Relaxed structures: IrLa on amorphous HfSiO4

The learned potential PET-MAD made the oxide and the electrode by melting and quenching. DFT then relaxed the atoms toward forces of 0.1 eV/Å.

A periodic stack of oxide and electrode (Hf19Ir24La23O76Si19), relaxed in r2SCAN:
161
Lattice="10.5 0 0 0 10.5 0 0 0 26.5252" pbc="T T T"
Si 0.209 1.92 0.271
O 2.616 9.406 0.251
O 7.757 7.644 0.459
Hf 9.755 8.681 0.491
O 5.653 9.424 0.764
O 10.418 6.932 0.988
O 6.277 5.189 1.301
O 4.293 6.955 1.329
Hf 6.243 1.088 1.38
Si 6.943 8.689 1.408
O 7.978 9.967 1.5
O 4.109 1.093 1.586
O 3.653 4.379 1.741
Hf 2.139 0.145 1.822
O 9.025 4.829 1.848
O 0.24 1.752 1.866
Si 4.755 5.545 1.924
O 0.18 9.703 1.924
Si 9.976 6.065 2.276
O 7.991 1.922 2.428
O 5.752 2.764 2.496
Hf 7.446 3.925 2.611
Hf 3.79 2.681 2.783
O 6.715 8.106 2.893
Hf 9.371 0.563 3.034
O 3.044 9.284 2.962
O 0.704 5.609 3.216
O 9.126 7.142 3.176
O 5.002 5.602 3.546
O 2.219 1.341 3.576
Si 8.007 8.033 3.91
O 8.55 9.501 4.228
O 7.528 4.68 4.409
Si 3.108 8.806 4.488
O 9.806 1.356 4.721
O 4.176 2.252 4.748
O 4.341 7.794 4.877
O 1.75 8.018 4.863
Hf 1.154 6.159 5.034
Si 4.45 6.172 4.969
Si 2.944 1.255 5.063
O 7.541 7.255 5.263
O 3.028 5.534 5.372
O 3.329 10.178 5.406
Si 7.234 5.683 5.641
O 0.061 4.279 6.006
O 5.635 5.722 6.046
O 2.006 1.719 6.287
Hf 0.043 2.202 6.332
O 10.156 6.753 6.252
O 8.131 5.256 6.928
Si 9.79 5.348 7.03
La 8.58 9.101 7.265
La 3.122 10.315 8.246
O 0.082 5.336 8.401
Ir 9.727 1.516 8.64
Ir 0.228 9.734 8.847
La 6.516 1.457 8.991
La 5.436 6.157 8.973
Ir 6.498 8.924 9.217
La 1.257 3.501 9.594
La 0.662 7.251 9.805
Ir 4.149 1.821 10.276
Ir 7.706 6.79 10.412
Ir 4.251 9.359 10.396
Ir 8.81 2.415 10.815
Ir 3.401 6.941 10.78
Ir 3.752 4.298 10.964
Ir 9.376 4.868 11.088
La 8.49 9.691 11.085
La 1.363 0.215 11.412
Ir 1.437 5.378 11.803
La 6.536 3.841 11.888
La 5.653 7.395 12.381
Ir 2.455 2.339 12.597
Ir 8.253 1.183 13.049
La 4.942 0.668 13.059
La 9.146 6.637 13.141
La 2.08 7.779 13.441
La 10.321 3.256 13.51
Ir 10.095 9.6 13.595
La 3.354 4.557 14.161
Ir 6.343 4.972 14.332
Ir 7.085 9.953 14.614
Ir 7.201 7.448 15.032
Ir 4.731 8.569 15.113
La 1.763 0.729 15.217
La 7.297 2.654 15.604
Ir 9.255 0.607 15.799
Ir 8.748 5.3 15.815
Ir 4.261 2.404 15.876
Ir 0.914 5.45 16.026
Ir 2.69 7.235 16.006
La 9.862 8.347 16.084
Ir 10.397 3.015 16.674
La 5.468 6.132 16.683
La 5.293 10.464 16.982
La 2.446 3.672 17.656
La 9.177 4.917 18.35
La 9.649 0.949 18.501
O 6.69 6.583 18.801
O 7.592 9.38 19.302
Si 7.343 7.806 19.619
O 4.951 10.48 19.631
O 3.358 6.439 20.232
O 6.064 4.279 20.3
O 8.709 7.151 20.272
O 8.635 3.289 20.468
Hf 5.268 6.12 20.575
O 10.441 9.164 20.559
O 2.361 10.429 20.603
Si 3.842 0.496 20.68
O 6.141 7.958 20.742
O 0.649 6.605 20.8
O 6.805 1.609 20.917
O 3.787 2.089 21.009
Si 7.047 3.221 20.983
O 2.005 4.369 20.961
Hf 6.595 10.15 20.961
Si 10.014 7.72 21.058
Si 2.111 5.96 21.152
O 0.77 1.972 21.674
Hf 0.805 10.405 21.888
O 4.671 10.33 22.059
Hf 9.332 2.361 22.198
Hf 2.474 2.912 22.244
O 5.131 5.978 22.471
O 7.296 3.469 22.586
O 7.402 9.233 22.578
O 2.344 6.332 22.729
O 9.705 7.848 22.716
O 1.652 9.034 23.225
O 2.783 1.044 23.437
O 10.292 3.519 23.55
Si 8.303 8.359 23.549
Si 4.322 0.436 23.557
O 3.223 3.957 23.727
O 5.371 1.573 23.886
O 8.324 1.552 23.948
O 0.217 0.513 23.957
Hf 4.12 5.661 24.08
Hf 1.153 7.234 24.151
O 7.855 7.019 24.277
Hf 6.711 2.879 24.494
Si 9.266 0.467 24.664
O 4.061 9.802 24.696
O 8.67 9.438 24.79
Si 9.928 4.271 24.929
O 0.042 5.756 24.853
O 5.706 4.568 24.956
Hf 1.95 10.206 24.958
O 8.291 4.34 25.229
O 2.85 7.014 25.172
O 5.402 7.028 25.289
O 0.533 8.706 25.509
Hf 7.032 5.979 25.753
O 9.549 0.857 26.226
O 0.032 3.382 26.173
O 6.651 1.979 26.323
O 1.617 1.204 26.367
Hf 4.154 8.208 26.355

A periodic stack of oxide and electrode (Hf19Ir24La23O76Si19), relaxed in r2SCAN:
161
Lattice="10.5 0 0 0 10.5 0 0 0 26.3413" pbc="T T T"
O 1.766 7.228 0.205
O 9.043 0.89 0.329
O 5.308 0.307 0.36
O 3.502 4.95 0.385
O 1.229 3.616 0.532
O 2.788 10.094 0.488
O 3.667 2.298 0.629
O 7.342 8.348 0.935
Si 2.769 3.645 0.98
Hf 5.522 8.936 1.073
Hf 1.383 9.034 1.135
Hf 8.382 6.77 1.458
O 9.362 4.856 1.611
Si 9.4 0.833 1.894
O 6.687 5.821 1.867
O 0.35 0.089 2.135
O 6.108 3.217 2.281
O 4.257 7.947 2.342
Hf 4.896 1.73 2.419
O 9.467 2.237 2.649
O 3.064 3.328 2.599
O 8.342 10.43 2.649
O 5.84 10.329 2.791
Si 6.407 4.676 2.977
O 9.384 7.514 3.025
O 2.079 9.08 3.193
Hf 9.583 3.994 3.494
O 1.004 4.558 3.48
Si 3.442 8.235 3.664
Si 7.171 10.227 3.74
Si 2.08 3.461 3.921
O 7.728 4.58 3.894
O 5.125 5.07 3.925
Hf 1.026 0.053 4.192
O 1.366 2.023 4.244
O 4.597 1.72 4.29
O 7.47 8.747 4.364
Si 9.023 8.209 4.475
O 2.875 7.032 4.59
O 4.237 9.209 4.69
O 9.975 9.531 4.771
O 7.208 0.838 4.904
O 3.003 3.949 5.153
Si 4.494 4.561 5.322
O 9.86 4.135 5.565
O 9.22 7.194 5.707
O 2.048 10.158 5.863
Hf 5.842 1.594 6.144
O 5.521 3.6 6.102
Si 3.561 9.625 6.099
Si 2.977 6.796 6.212
O 4.263 5.803 6.397
Hf 10.139 5.724 6.72
O 4.506 0.177 6.831
O 1.584 6.297 6.8
O 3.353 8.231 6.963
La 9.436 2.374 7.274
La 0.713 9.192 8.243
La 6.485 4.523 8.25
Ir 7.035 1.627 8.556
Ir 9.357 4.93 8.95
La 4.569 0.438 9.305
Ir 9.588 0.796 9.457
La 7.676 7.985 9.836
Ir 10.334 7.144 9.865
Ir 5.112 3.045 10.061
La 1.543 3.227 10.099
Ir 1.764 0.414 10.21
Ir 7.25 0.056 10.752
La 8.33 2.767 11.289
La 3.024 6.8 11.323
Ir 6 5.002 11.451
Ir 3.252 9.699 11.866
La 10.281 9.911 11.869
Ir 3.605 4.123 12.027
Ir 5.633 8.99 12.014
La 9.779 6.136 12.416
La 5.09 1.57 12.577
Ir 6.645 6.948 12.727
Ir 1.127 3.988 12.872
Ir 1.716 8.419 13.461
Ir 9.953 2.098 13.761
La 2.081 1.412 13.988
La 7.717 9.945 14.166
La 5.548 4.649 14.445
La 4.39 8.714 14.822
Ir 10.091 7.647 14.927
Ir 7.703 2.298 14.989
La 1.868 5.836 14.973
Ir 7.673 6.951 14.995
Ir 5.293 1.594 15.337
La 9.047 4.42 15.713
Ir 1.397 9.316 15.932
Ir 4.017 6.224 16.596
Ir 3.37 0.484 16.701
La 10.209 0.783 16.659
Ir 7.858 9.106 16.871
Ir 6.393 3.663 17.469
La 3.638 3.15 17.669
La 10.011 7.809 17.734
La 6.391 0.869 17.824
La 6.448 6.53 17.784
La 3.078 8.784 18.198
O 0.453 1.052 19.278
O 0.981 8.988 19.633
O 10.359 3.709 20.007
O 8.034 5.116 20.016
O 4.933 2.396 20.063
O 10.295 6.46 20.073
Si 0.728 2.383 20.248
O 2.34 2.655 20.191
Hf 6.279 4.041 20.231
Si 9.536 5.075 20.53
Si 0.434 10.341 20.507
O 4.975 5.491 20.775
O 9.424 9.741 20.757
Si 3.69 2.139 21.043
O 2.938 7.925 21.232
Hf 0.882 7.678 21.309
O 0.329 1.396 21.53
O 3.486 0.642 21.596
O 1.265 9.741 21.909
O 1.677 5.811 21.993
O 7.01 3.592 22.092
Hf 3.756 6.27 22.055
O 7.45 7.771 22.123
O 3.86 3.247 22.232
O 9.698 5.024 22.174
O 7.086 0.128 22.377
Hf 8.634 9.335 22.462
O 1.147 3.348 22.766
Hf 3.226 9.479 22.775
Si 0.66 4.848 22.883
O 4.852 7.883 22.877
O 10.166 7.901 22.986
Si 6.417 7.639 23.353
Hf 0.96 1.492 23.536
Si 3.819 3.512 23.831
Si 6.49 0.048 23.864
O 9.621 0.135 23.892
Hf 6.902 4.201 23.915
O 3.6 5.163 23.873
O 4.867 0.104 23.954
O 6.46 6.152 23.976
O 2.364 7.708 23.978
O 2.267 0.049 24.199
O 6.913 8.96 24.281
O 0.604 5.361 24.432
O 2.769 2.464 24.493
O 5.256 3.246 24.51
O 7.376 1.127 24.745
O 10.155 2.283 24.872
Hf 0.38 7.556 24.894
Si 8.992 1.109 25.083
O 8.316 3.974 25.218
Hf 3.373 6.561 25.549
Hf 3.722 0.828 25.595
O 4.72 7.845 25.921
O 9.504 6.51 26.041
O 0.077 9.112 26.018
Hf 10.024 4.447 26.096

A periodic stack of oxide and electrode (Hf19Ir24La23O76Si19), relaxed in r2SCAN:
161
Lattice="10.5 0 0 0 10.5 0 0 0 25.3556" pbc="T T T"
O 5.713 9.526 0.288
Hf 1.276 2.431 0.35
O 4.195 5.655 0.532
O 1.67 6.804 0.533
O 9.747 1.956 0.632
Hf 10.185 5.927 0.684
Si 2.3 8.271 0.9
O 8.218 9.928 1.114
Si 5.339 8.516 1.501
O 6.247 7.151 1.59
O 9.046 7.194 1.563
O 3.783 8.158 1.556
O 7.244 2.373 1.704
O 1.322 8.826 2.038
O 2.177 2.251 2.079
Hf 5.042 5.535 2.248
Hf 9.02 1.031 2.426
O 0.177 4.871 2.368
O 4.454 3.688 2.517
O 4.501 1.057 2.753
Hf 7.977 8.363 2.789
O 5.975 9.171 2.825
Si 3.583 2.37 2.881
O 0.255 0.436 3.033
O 7.1 4.74 3.149
Si 7.352 3.088 3.161
Si 0.643 9.416 3.357
O 8.878 2.731 3.526
O 3.965 6.27 3.725
O 7.811 10.466 3.674
O 9.797 8.607 3.769
Si 0.308 4.989 3.946
Hf 5.737 0.288 4.086
O 6.388 2.378 4.239
O 1.331 6.234 4.349
O 7.416 7.084 4.273
O 3.213 2.491 4.496
Si 7.75 5.547 4.527
O 9.386 5.416 4.65
O 1.605 9.3 4.656
O 4.311 9.525 4.718
O 0.883 3.742 4.842
Si 2.879 6.234 4.91
Si 2.341 3.394 5.509
Si 3.002 9.162 5.504
O 7.121 4.724 5.757
O 3.055 4.861 5.78
O 2.994 7.533 5.902
O 5.706 0.804 6.173
La 10.203 7.871 6.214
Hf 6.614 2.723 6.334
O 2.826 10.048 6.836
O 2.271 2.576 6.904
Hf 3.961 1.288 7.323
O 5.053 3.16 7.444
La 9.563 4.489 7.523
La 6.02 6.247 7.837
Ir 8.446 2.108 8.023
La 7.221 10.116 8
Ir 8.658 7.2 8.137
La 0.616 1.042 8.568
La 2.725 8.568 9.079
Ir 10.26 9.083 9.061
La 2.892 4.044 9.175
Ir 4.192 0.808 9.684
Ir 5.256 8.795 9.652
La 6.421 2.79 9.883
Ir 9.909 3.355 10.105
Ir 5.397 5.967 10.368
Ir 7.953 4.957 10.564
La 0.208 6.481 10.706
La 7.814 8.227 10.818
Ir 2.917 5.855 11.206
Ir 6.153 0.261 11.415
Ir 0.376 9.334 11.555
Ir 1.294 3.813 11.709
La 2.558 0.949 12.024
La 9.178 0.977 11.991
Ir 6.929 6.287 12.638
La 4.722 8.265 12.552
La 4.772 3.911 12.746
La 9.066 4.287 13.377
Ir 6.421 0.865 13.788
Ir 1.164 9.638 13.909
Ir 1.844 2.934 13.963
La 2.097 6.303 14.149
La 8.509 7.995 14.489
Ir 0.269 1.235 14.846
Ir 8.448 2.024 14.99
Ir 5.913 5.794 14.961
Ir 3.326 8.899 15.102
Ir 5.952 9.353 15.169
Ir 6.005 3.027 15.277
Ir 3.66 4.279 15.39
La 3.855 1.235 15.653
Ir 10.226 6.247 15.72
La 1.047 9.218 16.632
La 1.017 3.768 16.709
La 7.733 4.642 16.741
La 7.499 0.334 16.888
La 4.682 7.141 16.953
Si 10.259 6.543 17.971
O 0.714 5.362 18.712
O 8.78 6.136 18.655
O 0.113 8.032 18.789
O 3.322 0.567 19.146
O 1.386 2.615 19.266
O 6.033 10.009 19.32
O 8.641 9.71 19.406
O 0.764 10.454 19.454
Si 1.873 1.166 19.768
Si 10.201 9.239 19.815
O 6.402 4.837 19.902
O 3.988 8.563 19.933
Si 4.443 10.104 19.904
Si 7.268 9.287 20.184
O 3.324 4.316 20.353
Hf 1.394 4.663 20.42
Hf 8.043 5.706 20.401
O 7.2 7.663 20.452
O 1.989 6.606 20.843
O 8.927 3.829 20.949
O 7.652 1.413 21.073
Hf 4.989 4.452 21.308
O 10.114 8.726 21.322
O 4.587 0.222 21.397
O 2.147 1.313 21.399
O 10.183 5.866 21.39
Si 8.781 2.36 21.623
Hf 3.579 7.587 21.681
O 10.142 1.481 21.758
O 7.031 9.624 21.766
O 5.796 2.837 22.03
O 5.183 6.369 21.984
O 2.126 9.017 22.241
O 0.936 3.641 22.31
Hf 0.745 7.38 22.326
Hf 6.177 0.98 22.417
Si 1.046 2.002 22.391
O 7.781 5.97 22.52
Hf 6.603 7.769 22.628
Hf 9.379 4.887 23.057
O 4.755 8.74 23.105
O 8.584 2.893 23.197
O 4.02 4.199 23.252
O 2.542 6.624 23.29
Hf 3.251 10.128 23.422
O 4.453 1.339 23.745
O 1.458 1.419 23.861
O 10.289 6.48 23.943
Si 4.507 2.932 24.213
O 7.58 8.528 24.195
O 7.266 0.724 24.296
Hf 2.763 5.225 24.669
O 5.987 3.219 24.794
O 2.449 9.336 25.039
Hf 7.893 2.767 25.144
O 8.768 4.614 25.128
Si 7.266 9.798 25.141
O 3.234 3.097 25.22
O 0.968 4.296 25.161

A periodic stack of oxide and electrode (Hf19Ir24La23O76Si19), relaxed in r2SCAN:
161
Lattice="10.5 0 0 0 10.5 0 0 0 26.2239" pbc="T T T"
O 0.755 0.828 0.031
O 6.516 2.262 0.147
O 7.077 7.338 0.366
O 3.865 3.317 0.499
O 9.639 7.233 0.487
Si 7.92 2.916 0.593
O 8.013 4.499 0.778
O 3.83 9.822 0.754
Hf 4.607 1.366 0.986
O 9.166 10.074 1.046
O 1.077 8.976 1.089
O 2.278 5.273 1.167
Hf 1.077 6.969 1.168
Si 0.249 10.312 1.209
O 0.571 2.998 1.427
Hf 8.417 6.188 1.716
Si 3.414 8.625 1.987
O 8.29 2.263 2.112
O 3.236 1.703 2.304
Hf 2.697 3.599 2.272
O 5.98 0.876 2.418
O 4.936 8.117 2.488
O 10.28 6.055 2.614
O 0.424 0.522 2.673
O 7.909 7.771 3.04
Si 7.184 1.579 3.159
Hf 10.302 2.454 3.275
O 7.141 5.441 3.369
O 2.955 9.613 3.371
O 3.874 4.46 3.572
O 1.202 3.82 3.702
O 10.291 8.641 3.921
O 8.249 0.674 4.023
Hf 5.933 7.715 4.049
O 6.74 2.809 4.138
O 9.131 3.879 4.209
Si 8.926 7.926 4.314
Si 7.52 4.264 4.38
Hf 0.861 10.174 4.582
Hf 0.339 5.395 4.68
O 2.156 6.205 4.759
Si 3.669 9.967 4.848
O 0.642 1.645 4.885
Si 3.587 5.402 4.858
O 4.84 6.419 5
O 5.072 9.211 5.038
O 3.755 1.04 5.186
O 9.217 6.621 5.199
O 7.816 8.821 5.216
Si 8.271 10.391 5.488
O 2.367 9.496 5.783
O 7.251 4.477 5.962
O 9.801 10.317 5.982
O 3.419 4.446 6.182
O 7.25 0.642 6.444
O 0.223 4.728 6.536
Hf 3.41 2.456 6.569
Hf 6.974 2.66 6.932
La 10.359 2.271 7.167
O 5.116 2.399 7.489
La 8.656 5.81 7.695
La 2.023 5.381 8.273
La 2.444 9.66 8.466
La 6.573 9.829 8.645
Ir 1.989 2.212 8.735
Ir 8.067 2.792 9.095
Ir 0.465 7.136 9.688
Ir 8.537 7.75 9.681
La 4.759 2.432 9.931
La 10.061 4.023 10.61
La 9.959 10.095 10.611
Ir 2.516 8.451 10.839
Ir 6.976 1.091 10.877
Ir 4.693 9.824 10.858
Ir 2.346 3.227 11.096
Ir 2.171 5.815 11.252
La 5.549 6.514 11.355
Ir 7.281 3.678 11.5
Ir 7.284 9.029 11.466
La 9.544 6.931 12.485
La 2.404 0.66 12.611
La 8.537 1.752 13.377
Ir 9.074 9.489 13.429
Ir 7.581 5.054 13.532
La 5.035 3.113 13.633
La 2.504 7.739 13.624
La 5.822 9.531 13.675
La 1.463 4.193 13.854
Ir 5.559 6.061 14.47
Ir 0.59 0.123 14.906
Ir 9.68 5.494 15.281
Ir 10.352 8.084 15.261
Ir 6.485 1.23 15.449
Ir 3.842 10.303 15.415
Ir 2.402 2.054 15.461
Ir 10.241 2.531 15.575
La 7.631 7.436 15.745
Ir 3.768 4.74 15.806
Ir 4.14 7.699 15.928
Ir 1.649 6.336 15.977
La 7.536 3.787 16.279
La 9.002 0.263 16.704
La 1.823 9.079 17.128
La 4.444 1.981 17.323
La 0.923 4.138 17.58
La 4.403 5.792 18.063
O 6.331 4.035 18.385
O 10.397 9.529 19.388
O 6.169 1.738 19.715
Si 6.106 3.39 19.84
O 0.729 4.049 19.98
O 0.305 6.765 20.045
O 4.56 3.738 20.177
O 8.207 0.323 20.387
Si 0.446 8.281 20.427
Hf 2.654 3.337 20.538
O 5.701 9.799 20.509
O 2.848 1.352 20.692
Si 9.656 10.268 20.723
Si 6.626 0.616 20.795
O 7.147 3.839 20.964
O 1.823 8.82 21.024
O 2.711 5.438 21.24
O 4.512 7.475 21.237
O 9.598 8.72 21.431
Hf 0.427 5.284 21.491
O 0.217 0.585 21.57
Si 5.33 8.801 21.758
Hf 2.187 0.106 21.981
Si 3.921 6.167 22.063
O 8.901 5.653 22.174
O 6.52 1.012 22.344
O 6.794 8.362 22.332
O 1.156 3.588 22.461
O 5.213 5.301 22.459
Hf 7.075 4.707 22.731
O 4.27 9.647 22.727
O 0.635 6.854 22.938
Hf 8.551 7.568 22.86
O 3.245 6.67 23.473
O 2.197 1.339 23.559
Si 1.931 2.925 23.723
O 7.175 3.24 23.933
Si 1.801 7.332 23.939
O 3.244 3.811 24.029
O 7.215 6.429 24.14
O 2.083 8.937 24.116
Hf 6.496 1.398 24.319
O 9.308 8.523 24.32
Hf 3.902 9.538 24.838
O 5.257 8.164 24.937
O 7.369 10.339 25.049
O 4.668 0.887 25.063
O 1.031 3.208 25.075
Si 6.138 6.852 25.322
O 1.742 6.621 25.418
Hf 3.348 4.943 25.643
O 5.148 5.668 25.711
O 9.151 2.401 25.893
Hf 8.366 8.889 25.966
Si 0.246 2.361 26.187

A periodic stack of oxide and electrode (Hf19Ir24La23O76Si19), relaxed in r2SCAN:
161
Lattice="10.5 0 0 0 10.5 0 0 0 27.2903" pbc="T T T"
O 5.145 2.589 0.233
O 6.59 4.793 0.273
O 0.983 9.796 0.259
O 9.722 2.843 0.427
O 3.994 8.313 0.467
Si 5.495 3.93 1.036
O 9.001 0.058 1.239
O 4.04 4.713 1.282
O 7.087 7.437 1.409
O 9.024 5.776 1.463
Hf 7.394 9.348 1.738
Si 1.277 9.74 1.849
O 5.551 9.96 1.928
O 2.611 6.516 2.024
Si 4.213 9.04 1.958
Hf 9.612 1.858 2.077
Hf 0.415 6.15 2.128
O 2.837 9.83 2.247
O 1.541 4.282 2.422
O 0.559 8.395 2.409
Si 2.959 4.999 2.515
O 0.731 0.623 2.603
O 5.958 3.698 2.565
O 7.817 1.914 2.846
Hf 7.924 6.457 3.146
O 4.415 8.016 3.174
O 8.289 8.578 3.417
Si 7.105 3.166 3.587
O 10.305 2.677 3.893
O 8.167 4.379 3.866
O 3.642 4.95 4.009
O 0.951 6.424 4.246
O 3.207 1.766 4.299
Hf 10.155 7.966 4.302
O 6.352 6.364 4.445
Hf 1.277 1.471 4.464
Hf 10.14 4.796 4.659
O 6.355 2.63 4.915
Hf 4.692 7.127 4.867
O 0.79 9.852 4.962
O 9.119 6.586 5.311
O 1.495 4.058 5.488
Si 2.945 4.755 5.534
Hf 4.609 2.099 5.587
O 5.007 8.627 6.099
O 3.356 6.181 6.172
O 3.846 3.697 6.442
O 1.219 1.209 6.498
Si 1.143 10.064 6.567
O 4.671 0.644 6.868
O 2.615 9.447 6.933
Si 4.256 9.593 7.14
O 0.095 9.4 7.579
La 9.84 6.956 7.848
La 0.852 3.221 8.186
O 4.506 9.222 8.685
La 3.924 5.299 8.806
La 7.551 4.078 8.928
La 9.333 0.405 9.337
Ir 1.227 5.544 9.621
La 2.132 8.634 9.636
La 6.185 8.06 10.173
Ir 9.184 6.372 10.289
La 4.417 0.946 10.365
Ir 9.762 3.736 10.513
Ir 1.148 1.372 10.566
Ir 5.194 3.937 10.869
Ir 7.291 2.397 11.075
Ir 9.338 8.725 11.175
Ir 7.463 10.391 11.399
Ir 4.478 6.285 11.617
La 2.338 3.387 11.905
Ir 3.425 8.629 11.996
Ir 0.937 9.803 12.058
La 7.737 5.493 12.518
La 1.052 6.671 12.481
Ir 3.242 0.652 12.939
La 9.446 1.871 12.963
La 5.668 9.789 13.515
La 5.646 2.92 13.669
La 9.307 8.825 14.217
La 4.229 6.46 14.353
Ir 1.983 9.126 14.383
Ir 1.384 1.234 14.628
Ir 9.786 5.79 14.739
Ir 8.379 3.591 15.232
Ir 7.059 5.932 15.481
Ir 7.082 1.114 15.576
Ir 1.525 6.948 15.625
Ir 9.735 1.458 15.881
La 1.254 3.948 15.926
Ir 6.349 8.347 16.048
La 3.823 1.095 16.107
Ir 4.217 4.081 16.255
Ir 3.838 8.675 16.27
Ir 8.66 9.708 16.659
La 0.916 9.778 17.239
La 6.757 3.318 17.317
La 9.037 6.717 17.272
La 4.165 6.367 17.815
La 6.618 9.463 18.43
O 8.427 7.827 19.631
O 8.03 4.834 19.947
O 10.368 9.831 19.873
O 4.962 5.881 20.377
Hf 6.875 6.447 20.394
Si 9.49 8.625 20.552
O 1.547 1.661 20.837
O 9.182 2.56 20.949
Hf 10.288 0.925 21.155
Si 8.818 4.122 21.208
O 3.448 3.471 21.325
O 10.45 7.604 21.312
O 10.166 4.969 21.533
O 8.657 9.578 21.647
O 2.017 6.141 21.658
Si 2.742 2.12 21.835
Hf 3.755 5.341 21.846
O 3.827 0.945 22.033
Si 0.463 6.277 22.09
O 7.287 7.404 22.075
O 6.091 9.766 22.139
O 7.81 4.281 22.483
Si 7.397 8.934 22.529
O 0.196 0.354 22.94
O 6.463 2.105 22.906
Hf 5.25 0.644 23.296
O 2.109 2.351 23.337
O 4.83 6.272 23.29
Si 7.146 3.364 23.656
O 0.31 6.467 23.673
O 3.449 4.405 23.944
O 7.647 9.187 24.133
Si 0.657 10.483 24.423
O 6.07 4.262 24.489
Si 4.794 5.254 24.533
Si 2.364 3.343 24.578
O 2.26 10.363 24.626
O 8.277 2.866 24.689
O 0.049 9.038 24.943
O 0.941 3.962 24.957
O 5.199 9.334 25.034
O 4.939 1.472 25.078
Si 6.722 8.815 25.447
O 10.346 0.96 25.503
Hf 0.316 6.947 25.591
Hf 9.78 3.367 25.821
O 6.764 7.259 25.776
O 2.319 7.692 25.806
O 9.287 5.324 25.909
O 2.958 2.816 25.988
O 4.356 5.681 26.003
Hf 3.386 9.447 25.959
Si 4.195 1.85 26.444
O 7.431 9.639 26.705
Hf 9.613 9.841 26.668
O 9.424 7.82 26.82
O 3.621 0.508 27.117
Hf 7.887 6.224 27.104
O 1.139 5.978 27.236
Hf 3.082 6.485 27.283

A periodic stack of oxide and electrode (Hf19Ir24La23O76Si19), relaxed in r2SCAN:
161
Lattice="10.5 0 0 0 10.5 0 0 0 25.3526" pbc="T T T"
O 3.336 5.693 0.036
O 7.381 5.403 0.117
Si 6.557 6.816 0.101
Si 2.976 9.945 0.094
Si 6.974 3.837 0.288
O 7.5 7.998 0.569
Si 10.46 0.059 0.68
O 6.799 0.222 0.819
O 0.204 6.524 0.751
Si 3.706 7.03 0.888
O 4.108 0.105 1.026
O 1.598 10.28 1
O 5.299 6.857 1.131
O 3.161 3.362 1.19
O 9.679 9.345 1.332
O 10.321 1.294 1.749
O 7.49 3.285 1.702
O 10.389 3.877 1.657
Si 5.498 0.302 1.829
Hf 7.892 9.144 2.116
O 2.977 7.127 2.295
Hf 0.243 5.564 2.505
O 5.411 1.646 2.67
Hf 9.098 2.809 2.707
Si 3.126 3.65 2.772
O 5.78 9.493 2.813
Hf 1.352 0.789 3.102
O 2.023 4.788 3.118
O 8.185 0.475 3.261
O 2.742 2.225 3.488
O 8.126 7.715 3.455
O 4.432 4.096 3.604
O 9.336 4.681 3.755
Hf 3.071 6.411 4.209
O 1.108 9.866 4.226
O 0.067 1.9 4.306
O 0.9 6.67 4.42
O 5.131 6.848 4.396
Hf 4.685 1.918 4.513
O 7.941 2.664 4.581
O 3.699 0.166 4.717
Si 7.723 1.02 4.713
Hf 5.09 8.928 4.755
Si 7.935 7.504 5.043
O 3.192 8.228 4.991
O 6.219 0.637 5.14
O 7.511 5.96 5.471
Hf 8.868 4.319 5.701
Hf 5.462 5.109 5.653
O 6.871 8.553 5.666
O 9.339 7.844 5.774
O 8.799 0.575 5.878
Si 10.212 1.427 5.856
Si 0.236 7.008 5.889
O 4.962 3.135 6.046
O 3.469 5.504 5.978
Hf 2.339 9.736 6.023
O 10.262 5.57 6.549
O 0.866 0.631 6.622
O 9.875 2.798 6.697
O 1.222 7.959 6.776
La 3.432 6.962 8.053
La 6.58 9.225 8.201
Ir 3.783 10.032 8.201
La 4.634 2.73 8.54
La 7.287 5.701 8.522
La 0.996 3.56 8.701
La 8.165 2.186 8.803
La 0.753 9.743 8.879
Ir 5.862 0.47 10.023
Ir 2.562 1.104 10.089
Ir 3.537 5.589 10.414
Ir 5.958 7.155 10.401
Ir 5.968 4.337 10.527
Ir 8.624 0.183 10.572
Ir 8.804 4.003 10.659
Ir 0.06 1.94 10.831
Ir 1.554 7.52 10.844
Ir 0.916 4.983 10.906
La 8.983 6.95 11.246
La 3.984 8.963 11.278
Ir 0.541 9.837 11.561
La 3.088 3.207 11.833
Ir 6.89 9.223 11.876
La 6.685 2.043 12.286
La 5.627 5.81 13.167
La 9.776 3.846 13.403
La 1.749 6.596 13.455
La 2.173 0.406 13.632
La 9.423 9.527 13.735
Ir 8.399 6.62 14.04
Ir 3.344 3.208 14.723
La 6.121 9.509 14.664
Ir 5.656 2.41 15.103
Ir 7.404 4.247 15.087
Ir 3.914 7.827 15.088
Ir 0.976 2.876 15.63
Ir 1.402 8.42 15.659
Ir 0.626 0.306 15.817
Ir 6.335 6.83 15.779
Ir 2.063 5.336 16.127
La 9.782 6.429 16.314
La 8.642 2.24 16.637
La 3.395 0.879 16.881
La 4.826 4.807 16.916
Ir 4.987 8.419 17.507
Hf 0.996 3.568 17.96
La 2.36 7.669 18.029
O 9.632 4.601 18.312
O 10.31 1.991 18.748
O 2.7 2.502 18.654
O 9.298 7.187 18.927
La 6.821 8.828 19.052
Si 8.921 5.537 19.376
O 7.319 5.463 19.472
O 4.4 4.173 19.647
O 8.173 0.907 19.825
Si 3.262 3.087 20.078
Si 9.67 1.626 20.164
Si 10.035 7.396 20.418
O 1.122 7.669 20.428
O 6.387 2.715 20.45
O 2.038 3.906 20.799
Hf 6.053 4.644 20.765
O 9.69 5.829 20.821
O 5.919 0.104 20.937
Si 7.003 1.326 20.903
O 9.405 3.031 20.967
O 10.396 0.555 21.124
O 3.723 1.933 21.148
O 9.188 8.487 21.249
O 2.337 9.966 21.632
O 4.844 6.002 21.732
O 6.8 7.766 21.692
Hf 4.193 0.247 22.106
Hf 2.242 7.974 22.124
O 7.288 4.603 22.33
O 7.744 1.58 22.361
O 4.291 8.47 22.368
Si 5.431 7.285 22.48
Si 8.162 8.24 22.52
Hf 1.616 4.04 22.73
Hf 0.823 0.323 22.843
Hf 8.75 3.491 22.787
O 0.799 2.272 23.024
O 1.761 6.175 22.967
O 7.804 9.559 23.331
O 0.816 8.541 23.358
O 10.255 4.693 23.529
O 8.813 7.131 23.466
O 5.372 0.724 23.636
O 3.17 3.644 23.863
O 2.739 0.122 24.005
O 5.871 7.063 24.002
Hf 7.187 0.715 24.17
Hf 0.085 6.648 24.168
O 10.065 0.373 24.524
O 7.729 2.816 24.564
O 5.382 3.812 25.332
Si 3.795 4.13 25.253
O 3.26 8.341 25.327
